Relaxed structures from a DFT study of these cases:
- a 2-atom Cu cluster on bare Si0.5Ge0.5(100), with buckled dimers (p(2×2))
- a single Cu adatom on bare Si0.5Ge0.5(100), with buckled dimers (p(2×2))
- a 3-atom Cu cluster on bare Si0.5Ge0.5(100), with buckled dimers (p(2×2))
- a 4-atom Cu cluster on bare Si0.5Ge0.5(100), with buckled dimers (p(2×2))
- a 5-atom Cu cluster on bare Si0.5Ge0.5(100), with buckled dimers (p(2×2))
- a 6-atom Cu cluster on bare Si0.5Ge0.5(100), with buckled dimers (p(2×2))

They can include metastable forms and reference structures, such as a clean host or a free molecule. Learned potentials proposed many of the starting structures, and made any amorphous part.

A slab (Cu6Ge28H16Si28), relaxed in r2SCAN+rVV10 with the first 32 atoms held:
78
Lattice="11.0667 0 0 0 11.0667 0 0 0 28" pbc="T T F"
H 3.598 0.842 2.015
H 9.121 0.841 2.006
H 4.704 1.916 2.021
H 10.257 1.954 2.036
H 0.807 3.582 2.037
H 6.372 3.599 2.017
H 1.93 4.685 2.029
H 7.483 4.721 2.046
H 9.133 6.326 2.044
H 3.584 6.371 2
H 4.724 7.488 2.036
H 10.237 7.505 2.044
H 0.831 9.102 2.049
H 6.342 9.119 2.042
H 1.928 10.234 2.017
H 7.467 10.225 2.018
Ge 2.767 0 2.959
Ge 8.3 0 2.959
Si 0 2.767 2.959
Ge 5.533 2.767 2.959
Ge 2.767 5.533 2.959
Si 8.3 5.533 2.959
Si 0 8.3 2.959
Si 5.533 8.3 2.959
Si 1.383 1.383 4.343
Ge 6.917 1.383 4.343
Si 4.15 4.15 4.343
Ge 9.683 4.15 4.343
Si 1.383 6.917 4.343
Si 6.917 6.917 4.343
Ge 4.15 9.683 4.343
Ge 9.683 9.683 4.343
Si 5.546 0.007 5.724
Si 2.726 2.798 5.684
Si 0.046 5.523 5.702
Ge 5.546 5.511 5.728
Ge 2.744 8.279 5.74
Si 8.266 8.311 5.694
Ge 11.061 0.044 5.775
Ge 8.329 2.729 5.796
Ge 4.139 1.424 7.031
Ge 9.659 6.891 6.999
Si 1.324 4.098 7.113
Si 6.943 4.141 7.094
Si 1.397 9.701 7.075
Si 9.705 1.392 7.248
Ge 4.167 6.916 7.186
Ge 6.949 9.726 7.153
Si 2.77 0.006 8.355
Si 8.295 5.53 8.38
Ge 11.003 8.374 8.407
Ge 5.541 2.792 8.49
Ge 2.707 5.449 8.535
Si 5.59 8.314 8.516
Si 11.064 2.764 8.609
Ge 8.331 0.066 8.733
Si 7.011 6.902 9.743
Si 4.153 9.737 9.695
Si 1.458 1.298 9.807
Ge 1.267 6.886 9.873
Ge 9.463 4.081 9.97
Ge 4.192 4.193 9.999
Si 9.758 9.64 10.022
Ge 6.914 1.577 10.122
Si 10.257 6.171 10.717
Si 5.057 0.369 11.07
Ge 2.513 8.594 11.068
Ge 3.237 2.271 11.208
Si 5.93 5.368 11.187
Si 0.53 10.595 11.171
Ge 8.686 7.916 11.326
Ge 7.713 3.424 11.719
Cu 4.289 7.045 11.877
Cu 6.595 7.365 12.186
Cu 4.446 9.489 12.27
Cu 1.462 1.255 12.364
Cu 2.019 10.054 12.831
Cu 3.775 0.681 12.938

A slab (Cu6Ge28H16Si28), relaxed in r2SCAN+rVV10 with the first 32 atoms held:
78
Lattice="11.0667 0 0 0 11.0667 0 0 0 28" pbc="T T F"
H 3.598 0.842 2.015
H 9.121 0.841 2.006
H 4.704 1.916 2.021
H 10.257 1.954 2.036
H 0.807 3.582 2.037
H 6.372 3.599 2.017
H 1.93 4.685 2.029
H 7.483 4.721 2.046
H 9.133 6.326 2.044
H 3.584 6.371 2
H 4.724 7.488 2.036
H 10.237 7.505 2.044
H 0.831 9.102 2.049
H 6.342 9.119 2.042
H 1.928 10.234 2.017
H 7.467 10.225 2.018
Ge 2.767 0 2.959
Ge 8.3 0 2.959
Si 0 2.767 2.959
Ge 5.533 2.767 2.959
Ge 2.767 5.533 2.959
Si 8.3 5.533 2.959
Si 0 8.3 2.959
Si 5.533 8.3 2.959
Si 1.383 1.383 4.343
Ge 6.917 1.383 4.343
Si 4.15 4.15 4.343
Ge 9.683 4.15 4.343
Si 1.383 6.917 4.343
Si 6.917 6.917 4.343
Ge 4.15 9.683 4.343
Ge 9.683 9.683 4.343
Si 5.519 0.005 5.708
Si 2.72 2.809 5.709
Si 0.074 5.488 5.7
Ge 5.534 5.531 5.718
Ge 2.74 8.287 5.74
Si 8.299 8.257 5.686
Ge 0.019 0.037 5.767
Ge 8.32 2.76 5.782
Ge 4.086 1.376 7.05
Ge 9.692 6.839 6.991
Si 6.918 4.163 7.078
Ge 6.89 9.64 7.069
Si 1.42 9.709 7.097
Si 9.774 1.472 7.18
Si 1.362 4.134 7.189
Ge 4.106 6.878 7.192
Ge 5.486 2.822 8.415
Si 8.293 5.519 8.382
Ge 0.015 8.264 8.37
Si 2.742 -0.001 8.467
Ge 8.422 0.041 8.506
Si 5.464 8.255 8.585
Si 0.052 2.778 8.672
Ge 2.728 5.468 8.716
Cu 6.102 10.531 9.293
Si 6.93 6.828 9.736
Ge 7.061 1.666 9.841
Si 9.79 9.644 9.768
Si 3.974 9.646 9.867
Si 1.47 1.31 9.976
Ge 9.548 4.178 9.992
Ge 4.198 4.039 10.121
Ge 1.39 7.074 10.086
Si 10.306 6.322 10.774
Ge 8.533 8.061 11.141
Si 0.385 10.642 11.146
Si 6.017 5.183 11.208
Si 5.297 0.221 11.378
Ge 3.332 2.084 11.474
Ge 2.215 8.896 11.593
Ge 7.813 3.377 11.651
Cu 6.286 7.337 12.025
Cu 9.282 10.359 11.984
Cu 7.5 1.005 12.103
Cu 4.544 9.094 12.086
Cu 6.903 9.714 12.198

A slab (Cu6Ge28H16Si28), relaxed in r2SCAN+rVV10 with the first 32 atoms held:
78
Lattice="11.0667 0 0 0 11.0667 0 0 0 28" pbc="T T F"
H 3.598 0.842 2.015
H 9.121 0.841 2.006
H 4.704 1.916 2.021
H 10.257 1.954 2.036
H 0.807 3.582 2.037
H 6.372 3.599 2.017
H 1.93 4.685 2.029
H 7.483 4.721 2.046
H 9.133 6.326 2.044
H 3.584 6.371 2
H 4.724 7.488 2.036
H 10.237 7.505 2.044
H 0.831 9.102 2.049
H 6.342 9.119 2.042
H 1.928 10.234 2.017
H 7.467 10.225 2.018
Ge 2.767 0 2.959
Ge 8.3 0 2.959
Si 0 2.767 2.959
Ge 5.533 2.767 2.959
Ge 2.767 5.533 2.959
Si 8.3 5.533 2.959
Si 0 8.3 2.959
Si 5.533 8.3 2.959
Si 1.383 1.383 4.343
Ge 6.917 1.383 4.343
Si 4.15 4.15 4.343
Ge 9.683 4.15 4.343
Si 1.383 6.917 4.343
Si 6.917 6.917 4.343
Ge 4.15 9.683 4.343
Ge 9.683 9.683 4.343
Si 5.521 0.017 5.719
Si 2.731 2.801 5.708
Si 0.061 5.484 5.703
Ge 5.548 5.51 5.725
Ge 2.744 8.283 5.722
Si 8.29 8.278 5.691
Ge 0 0.044 5.764
Ge 8.321 2.763 5.793
Ge 9.675 6.848 6.983
Ge 4.122 1.408 7.071
Si 6.921 4.142 7.116
Si 1.424 9.719 7.053
Ge 6.918 9.69 7.101
Si 9.766 1.478 7.208
Si 1.335 4.093 7.173
Ge 4.104 6.865 7.164
Ge 0.017 8.28 8.315
Si 2.694 0.046 8.41
Si 8.288 5.546 8.397
Ge 5.548 2.788 8.513
Si 5.46 8.292 8.509
Ge 8.465 0.114 8.648
Ge 2.735 5.407 8.634
Si 0.046 2.749 8.716
Cu 6.237 10.475 9.379
Si 6.856 6.847 9.705
Si 3.996 9.73 9.749
Si 9.939 9.691 9.795
Si 1.513 1.286 10.025
Ge 9.487 4.155 10.01
Ge 1.374 6.981 9.963
Ge 7.016 1.641 10.138
Ge 4.112 3.988 10.105
Si 10.326 6.253 10.752
Ge 8.607 8.037 11.054
Si 5.841 5.327 11.203
Si 5.121 0.313 11.261
Si 0.507 10.571 11.319
Ge 2.381 8.754 11.364
Ge 3.216 2.159 11.649
Ge 7.735 3.494 11.78
Cu 4.139 6.914 11.924
Cu 6.962 9.896 11.932
Cu 6.456 7.483 12.024
Cu 4.63 9.259 12.099
Cu 9.568 9.914 12.189

A slab (Cu6Ge28H16Si28), relaxed in r2SCAN+rVV10 with the first 32 atoms held:
78
Lattice="11.0667 0 0 0 11.0667 0 0 0 28" pbc="T T F"
H 3.598 0.842 2.015
H 9.121 0.841 2.006
H 4.704 1.916 2.021
H 10.257 1.954 2.036
H 0.807 3.582 2.037
H 6.372 3.599 2.017
H 1.93 4.685 2.029
H 7.483 4.721 2.046
H 9.133 6.326 2.044
H 3.584 6.371 2
H 4.724 7.488 2.036
H 10.237 7.505 2.044
H 0.831 9.102 2.049
H 6.342 9.119 2.042
H 1.928 10.234 2.017
H 7.467 10.225 2.018
Ge 2.767 0 2.959
Ge 8.3 0 2.959
Si 0 2.767 2.959
Ge 5.533 2.767 2.959
Ge 2.767 5.533 2.959
Si 8.3 5.533 2.959
Si 0 8.3 2.959
Si 5.533 8.3 2.959
Si 1.383 1.383 4.343
Ge 6.917 1.383 4.343
Si 4.15 4.15 4.343
Ge 9.683 4.15 4.343
Si 1.383 6.917 4.343
Si 6.917 6.917 4.343
Ge 4.15 9.683 4.343
Ge 9.683 9.683 4.343
Si 2.721 2.816 5.67
Si 0.061 5.511 5.702
Ge 5.517 5.541 5.723
Si 8.267 8.295 5.688
Si 5.542 11.053 5.719
Ge 0.015 0.032 5.756
Ge 8.326 2.749 5.782
Ge 2.754 8.269 5.755
Ge 4.108 1.405 6.992
Ge 9.694 6.904 6.993
Si 1.391 4.147 7.139
Si 6.937 4.198 7.055
Ge 6.87 9.624 7.149
Si 1.43 9.713 7.08
Si 9.738 1.41 7.18
Ge 4.128 6.885 7.262
Si 2.78 0.013 8.4
Ge 5.513 2.845 8.372
Si 8.284 5.564 8.359
Ge 0.036 8.323 8.403
Si 0.071 2.772 8.524
Ge 8.349 11.032 8.501
Ge 2.719 5.472 8.743
Si 5.496 8.262 8.668
Ge 6.795 1.353 9.738
Si 1.523 1.387 9.82
Ge 9.741 4.318 9.774
Si 9.7 9.578 9.812
Si 7.009 6.854 9.891
Si 4.112 9.794 9.896
Ge 1.156 6.898 10.128
Ge 4.144 3.936 10.157
Si 6.289 4.78 10.807
Ge 1.981 9.097 10.897
Si 0.194 10.919 11.094
Ge 8.075 3.056 11.168
Si 5.228 0.278 11.272
Ge 8.642 7.916 11.344
Si 10.436 6.007 11.49
Ge 3.335 2.063 11.602
Cu 1.008 2.006 12.045
Cu 6.847 9.642 11.997
Cu 9.182 10.22 12.027
Cu 7.414 0.875 12.069
Cu 9.772 1.481 12.239
Cu 10.396 3.81 12.168

A slab (Cu6Ge28H16Si28), relaxed in r2SCAN+rVV10 with the first 32 atoms held:
78
Lattice="11.0667 0 0 0 11.0667 0 0 0 28" pbc="T T F"
H 3.598 0.842 2.015
H 9.121 0.841 2.006
H 4.704 1.916 2.021
H 10.257 1.954 2.036
H 0.807 3.582 2.037
H 6.372 3.599 2.017
H 1.93 4.685 2.029
H 7.483 4.721 2.046
H 9.133 6.326 2.044
H 3.584 6.371 2
H 4.724 7.488 2.036
H 10.237 7.505 2.044
H 0.831 9.102 2.049
H 6.342 9.119 2.042
H 1.928 10.234 2.017
H 7.467 10.225 2.018
Ge 2.767 0 2.959
Ge 8.3 0 2.959
Si 0 2.767 2.959
Ge 5.533 2.767 2.959
Ge 2.767 5.533 2.959
Si 8.3 5.533 2.959
Si 0 8.3 2.959
Si 5.533 8.3 2.959
Si 1.383 1.383 4.343
Ge 6.917 1.383 4.343
Si 4.15 4.15 4.343
Ge 9.683 4.15 4.343
Si 1.383 6.917 4.343
Si 6.917 6.917 4.343
Ge 4.15 9.683 4.343
Ge 9.683 9.683 4.343
Si 2.722 2.803 5.677
Si 0.043 5.513 5.708
Ge 5.543 5.52 5.717
Ge 2.74 8.287 5.737
Si 8.257 8.303 5.681
Si 5.551 11.045 5.706
Ge 11.059 0.06 5.767
Ge 8.345 2.737 5.798
Ge 4.123 1.373 6.985
Ge 9.653 6.907 6.997
Si 1.327 4.092 7.13
Si 6.961 4.166 7.073
Si 1.394 9.729 7.062
Ge 4.146 6.903 7.175
Ge 6.922 9.681 7.151
Si 9.745 1.426 7.269
Si 2.759 0.005 8.383
Ge 5.566 2.759 8.368
Si 8.286 5.542 8.4
Ge 11.052 8.353 8.376
Ge 2.695 5.454 8.537
Si 5.533 8.298 8.544
Ge 8.372 0.01 8.643
Si 0.042 2.76 8.699
Si 4.112 9.75 9.732
Si 6.945 6.861 9.767
Ge 4.058 3.909 9.857
Ge 1.142 6.82 9.854
Si 1.562 1.306 9.978
Ge 6.799 1.348 10.01
Ge 9.661 4.345 10.02
Si 9.684 9.559 9.993
Si 0.711 10.304 10.748
Ge 7.469 3.555 10.905
Si 5.624 5.304 11.124
Ge 2.428 8.522 11.13
Si 5.095 0.234 11.263
Ge 8.604 7.885 11.349
Si 10.51 6.083 11.511
Ge 3.268 2.094 11.603
Cu 6.309 7.37 12.014
Cu 4.572 9.123 12.025
Cu 6.862 9.712 11.972
Cu 3.425 4.446 12.131
Cu 1.639 6.087 12.224
Cu 3.966 6.761 12.244

A slab (Cu6Ge28H16Si28), relaxed in r2SCAN+rVV10 with the first 32 atoms held:
78
Lattice="11.0667 0 0 0 11.0667 0 0 0 28" pbc="T T F"
H 3.598 0.842 2.015
H 9.121 0.841 2.006
H 4.704 1.916 2.021
H 10.257 1.954 2.036
H 0.807 3.582 2.037
H 6.372 3.599 2.017
H 1.93 4.685 2.029
H 7.483 4.721 2.046
H 9.133 6.326 2.044
H 3.584 6.371 2
H 4.724 7.488 2.036
H 10.237 7.505 2.044
H 0.831 9.102 2.049
H 6.342 9.119 2.042
H 1.928 10.234 2.017
H 7.467 10.225 2.018
Ge 2.767 0 2.959
Ge 8.3 0 2.959
Si 0 2.767 2.959
Ge 5.533 2.767 2.959
Ge 2.767 5.533 2.959
Si 8.3 5.533 2.959
Si 0 8.3 2.959
Si 5.533 8.3 2.959
Si 1.383 1.383 4.343
Ge 6.917 1.383 4.343
Si 4.15 4.15 4.343
Ge 9.683 4.15 4.343
Si 1.383 6.917 4.343
Si 6.917 6.917 4.343
Ge 4.15 9.683 4.343
Ge 9.683 9.683 4.343
Si 5.523 0.003 5.705
Si 2.717 2.813 5.699
Si 0.074 5.489 5.706
Ge 5.527 5.537 5.715
Ge 2.739 8.286 5.738
Si 8.307 8.253 5.683
Ge 0.011 0.04 5.769
Ge 8.32 2.76 5.782
Ge 4.083 1.375 7.032
Ge 9.69 6.839 7.004
Si 6.912 4.168 7.065
Ge 6.904 9.64 7.06
Si 1.406 9.696 7.09
Si 9.766 1.471 7.195
Si 1.367 4.13 7.196
Ge 4.103 6.882 7.201
Ge 5.477 2.825 8.389
Si 8.272 5.524 8.378
Ge 11.061 8.277 8.385
Si 2.737 11.059 8.438
Ge 8.419 0.036 8.528
Si 5.477 8.258 8.584
Si 0.054 2.785 8.683
Ge 2.718 5.479 8.727
Cu 6.068 10.561 9.224
Ge 7.034 1.672 9.838
Si 6.921 6.819 9.753
Si 3.974 9.655 9.85
Si 9.826 9.685 9.806
Si 1.45 1.255 9.966
Ge 9.551 4.223 9.992
Ge 4.268 4.093 10.107
Ge 1.382 7.097 10.113
Si 10.289 6.366 10.806
Ge 8.513 8.106 11.131
Si 5.316 0.253 11.327
Ge 3.414 2.039 11.266
Si 6.044 5.193 11.292
Si 0.388 10.653 11.253
Ge 7.817 3.385 11.643
Ge 2.227 8.916 11.603
Cu 6.266 7.37 12.02
Cu 9.277 10.409 12.022
Cu 7.491 1.033 12.111
Cu 4.549 9.152 12.069
Cu 6.906 9.742 12.204

A slab (Cu6Ge28H16Si28), relaxed in PBEsol with the first 32 atoms held:
78
Lattice="11.0667 0 0 0 11.0667 0 0 0 28" pbc="T T F"
H 3.598 0.842 2.015
H 9.121 0.841 2.006
H 4.704 1.916 2.021
H 10.257 1.954 2.036
H 0.807 3.582 2.037
H 6.372 3.599 2.017
H 1.93 4.685 2.029
H 7.483 4.721 2.046
H 9.133 6.326 2.044
H 3.584 6.371 2
H 4.724 7.488 2.036
H 10.237 7.505 2.044
H 0.831 9.102 2.049
H 6.342 9.119 2.042
H 1.928 10.234 2.017
H 7.467 10.225 2.018
Ge 2.767 0 2.959
Ge 8.3 0 2.959
Si 0 2.767 2.959
Ge 5.533 2.767 2.959
Ge 2.767 5.533 2.959
Si 8.3 5.533 2.959
Si 0 8.3 2.959
Si 5.533 8.3 2.959
Si 1.383 1.383 4.343
Ge 6.917 1.383 4.343
Si 4.15 4.15 4.343
Ge 9.683 4.15 4.343
Si 1.383 6.917 4.343
Si 6.917 6.917 4.343
Ge 4.15 9.683 4.343
Ge 9.683 9.683 4.343
Si 2.717 2.819 5.663
Si 0.064 5.509 5.698
Ge 5.515 5.542 5.725
Si 8.267 8.293 5.685
Si 5.54 11.055 5.72
Ge 0.018 0.032 5.759
Ge 8.326 2.747 5.787
Ge 2.753 8.267 5.759
Ge 4.106 1.415 6.991
Ge 9.701 6.906 6.99
Si 1.389 4.145 7.132
Si 6.944 4.205 7.059
Ge 6.863 9.617 7.145
Si 1.439 9.72 7.087
Si 9.739 1.408 7.185
Ge 4.123 6.878 7.27
Si 2.791 0.016 8.408
Ge 5.507 2.868 8.385
Si 8.284 5.576 8.361
Ge 0.05 8.32 8.411
Si 0.077 2.769 8.518
Ge 8.348 11.02 8.495
Ge 2.708 5.461 8.748
Si 5.494 8.259 8.668
Ge 6.782 1.339 9.726
Si 1.524 1.39 9.82
Ge 9.757 4.329 9.764
Si 9.684 9.557 9.811
Si 7 6.85 9.888
Si 4.117 9.79 9.901
Ge 1.139 6.881 10.147
Ge 4.112 3.919 10.186
Si 6.287 4.751 10.764
Ge 1.959 9.105 10.866
Ge 8.084 3.046 11.145
Si 0.174 10.921 11.072
Si 5.23 0.267 11.285
Ge 8.627 7.908 11.362
Si 10.408 6.002 11.515
Ge 3.325 2.03 11.634
Cu 7.411 0.874 12.048
Cu 0.992 2 12.034
Cu 6.843 9.633 11.954
Cu 9.174 10.218 12.018
Cu 9.762 1.474 12.225
Cu 10.377 3.797 12.155

A slab (Cu6Ge28H16Si28), relaxed in rev-vdW-DF2 with the first 32 atoms held:
78
Lattice="11.0667 0 0 0 11.0667 0 0 0 28" pbc="T T F"
H 3.598 0.842 2.015
H 9.121 0.841 2.006
H 4.704 1.916 2.021
H 10.257 1.954 2.036
H 0.807 3.582 2.037
H 6.372 3.599 2.017
H 1.93 4.685 2.029
H 7.483 4.721 2.046
H 9.133 6.326 2.044
H 3.584 6.371 2
H 4.724 7.488 2.036
H 10.237 7.505 2.044
H 0.831 9.102 2.049
H 6.342 9.119 2.042
H 1.928 10.234 2.017
H 7.467 10.225 2.018
Ge 2.767 0 2.959
Ge 8.3 0 2.959
Si 0 2.767 2.959
Ge 5.533 2.767 2.959
Ge 2.767 5.533 2.959
Si 8.3 5.533 2.959
Si 0 8.3 2.959
Si 5.533 8.3 2.959
Si 1.383 1.383 4.343
Ge 6.917 1.383 4.343
Si 4.15 4.15 4.343
Ge 9.683 4.15 4.343
Si 1.383 6.917 4.343
Si 6.917 6.917 4.343
Ge 4.15 9.683 4.343
Ge 9.683 9.683 4.343
Si 2.715 2.82 5.677
Si 0.068 5.51 5.715
Ge 5.522 5.535 5.743
Si 8.267 8.29 5.703
Si 5.537 11.059 5.742
Ge 0.019 0.035 5.786
Ge 8.33 2.745 5.817
Ge 2.745 8.272 5.782
Ge 4.103 1.423 7.03
Ge 9.709 6.906 7.028
Si 6.949 4.205 7.104
Si 1.438 9.726 7.139
Si 9.744 1.408 7.237
Si 1.379 4.134 7.16
Ge 6.866 9.62 7.179
Ge 4.127 6.879 7.3
Si 8.299 5.569 8.411
Si 2.786 0.03 8.465
Ge 5.515 2.866 8.453
Ge 0.052 8.323 8.487
Si 0.079 2.768 8.587
Ge 8.354 11.018 8.565
Si 5.495 8.26 8.714
Ge 2.705 5.453 8.787
Ge 6.785 1.33 9.826
Si 1.525 1.394 9.911
Ge 9.755 4.322 9.862
Si 7 6.844 9.932
Si 9.675 9.55 9.908
Si 4.105 9.783 9.947
Ge 1.149 6.852 10.237
Ge 4.09 3.919 10.27
Si 6.258 4.777 10.871
Ge 1.982 9.072 10.997
Si 0.18 10.909 11.16
Ge 8.069 3.054 11.257
Si 5.224 0.232 11.371
Ge 8.604 7.889 11.468
Si 10.414 5.985 11.622
Ge 3.352 2.024 11.764
Cu 7.396 0.879 12.222
Cu 1.015 1.999 12.181
Cu 6.821 9.615 12.157
Cu 9.182 10.206 12.173
Cu 9.77 1.481 12.385
Cu 10.432 3.815 12.386

A slab (Cu6Ge28H16Si28), relaxed in PBEsol with the first 32 atoms held:
78
Lattice="11.0667 0 0 0 11.0667 0 0 0 28" pbc="T T F"
H 3.598 0.842 2.015
H 9.121 0.841 2.006
H 4.704 1.916 2.021
H 10.257 1.954 2.036
H 0.807 3.582 2.037
H 6.372 3.599 2.017
H 1.93 4.685 2.029
H 7.483 4.721 2.046
H 9.133 6.326 2.044
H 3.584 6.371 2
H 4.724 7.488 2.036
H 10.237 7.505 2.044
H 0.831 9.102 2.049
H 6.342 9.119 2.042
H 1.928 10.234 2.017
H 7.467 10.225 2.018
Ge 2.767 0 2.959
Ge 8.3 0 2.959
Si 0 2.767 2.959
Ge 5.533 2.767 2.959
Ge 2.767 5.533 2.959
Si 8.3 5.533 2.959
Si 0 8.3 2.959
Si 5.533 8.3 2.959
Si 1.383 1.383 4.343
Ge 6.917 1.383 4.343
Si 4.15 4.15 4.343
Ge 9.683 4.15 4.343
Si 1.383 6.917 4.343
Si 6.917 6.917 4.343
Ge 4.15 9.683 4.343
Ge 9.683 9.683 4.343
Si 5.517 0.008 5.711
Si 2.711 2.819 5.7
Si 0.082 5.481 5.696
Ge 5.531 5.533 5.713
Ge 2.74 8.285 5.742
Si 8.3 8.257 5.688
Ge 0.017 0.036 5.767
Ge 8.315 2.763 5.788
Ge 4.072 1.375 7.038
Ge 9.688 6.824 6.986
Si 6.899 4.161 7.079
Ge 6.889 9.647 7.081
Si 1.418 9.705 7.096
Si 9.78 1.479 7.182
Si 1.364 4.137 7.196
Ge 4.105 6.873 7.199
Ge 5.452 2.827 8.417
Si 8.275 5.517 8.377
Ge 0.014 8.25 8.364
Si 2.73 0.008 8.463
Ge 8.428 0.031 8.51
Si 5.463 8.269 8.595
Si 0.062 2.772 8.678
Ge 2.744 5.455 8.736
Cu 6.084 10.57 9.331
Si 6.926 6.831 9.734
Ge 7.101 1.713 9.796
Si 3.96 9.648 9.849
Si 9.806 9.64 9.764
Si 1.499 1.321 9.993
Ge 9.535 4.189 9.985
Ge 1.41 7.103 10.102
Ge 4.191 4 10.172
Si 10.276 6.38 10.729
Si 6.016 5.188 11.225
Ge 8.515 8.087 11.154
Si 0.376 10.662 11.156
Si 5.285 0.243 11.435
Ge 3.304 2.077 11.604
Ge 2.2 8.95 11.634
Ge 7.789 3.4 11.685
Cu 6.257 7.356 11.988
Cu 9.267 10.393 11.951
Cu 7.478 1.023 12.057
Cu 4.536 9.114 12.062
Cu 6.895 9.726 12.145

A slab (Cu6Ge28H16Si28), relaxed in rev-vdW-DF2 with the first 32 atoms held:
78
Lattice="11.0667 0 0 0 11.0667 0 0 0 28" pbc="T T F"
H 3.598 0.842 2.015
H 9.121 0.841 2.006
H 4.704 1.916 2.021
H 10.257 1.954 2.036
H 0.807 3.582 2.037
H 6.372 3.599 2.017
H 1.93 4.685 2.029
H 7.483 4.721 2.046
H 9.133 6.326 2.044
H 3.584 6.371 2
H 4.724 7.488 2.036
H 10.237 7.505 2.044
H 0.831 9.102 2.049
H 6.342 9.119 2.042
H 1.928 10.234 2.017
H 7.467 10.225 2.018
Ge 2.767 0 2.959
Ge 8.3 0 2.959
Si 0 2.767 2.959
Ge 5.533 2.767 2.959
Ge 2.767 5.533 2.959
Si 8.3 5.533 2.959
Si 0 8.3 2.959
Si 5.533 8.3 2.959
Si 1.383 1.383 4.343
Ge 6.917 1.383 4.343
Si 4.15 4.15 4.343
Ge 9.683 4.15 4.343
Si 1.383 6.917 4.343
Si 6.917 6.917 4.343
Ge 4.15 9.683 4.343
Ge 9.683 9.683 4.343
Si 5.516 0.009 5.734
Si 2.715 2.816 5.716
Si 0.081 5.487 5.714
Ge 5.532 5.532 5.73
Si 8.291 8.262 5.706
Ge 0.021 0.037 5.791
Ge 8.312 2.765 5.817
Ge 2.736 8.287 5.767
Ge 9.681 6.829 7.022
Ge 4.074 1.373 7.085
Si 6.892 4.164 7.123
Ge 6.879 9.649 7.133
Si 1.418 9.706 7.145
Si 9.782 1.478 7.222
Si 1.366 4.136 7.217
Ge 4.113 6.877 7.242
Si 8.255 5.533 8.425
Ge 0.002 8.256 8.427
Si 2.726 0.008 8.529
Ge 5.449 2.836 8.496
Ge 8.437 0.022 8.572
Si 0.071 2.772 8.716
Si 5.467 8.276 8.667
Ge 2.753 5.442 8.786
Cu 6.08 10.633 9.471
Si 6.916 6.832 9.829
Ge 7.17 1.773 9.868
Si 3.958 9.646 9.934
Si 9.809 9.645 9.863
Ge 9.549 4.209 10.026
Si 1.503 1.338 10.064
Ge 1.426 7.1 10.173
Ge 4.176 3.993 10.282
Si 10.309 6.369 10.864
Si 5.997 5.224 11.341
Ge 8.514 8.083 11.253
Si 0.353 10.702 11.254
Si 5.243 0.25 11.595
Ge 3.231 2.116 11.785
Ge 7.826 3.459 11.814
Ge 2.166 8.957 11.753
Cu 9.278 10.424 12.135
Cu 7.455 1.059 12.171
Cu 6.247 7.343 12.232
Cu 4.505 9.109 12.208
Cu 6.884 9.737 12.309
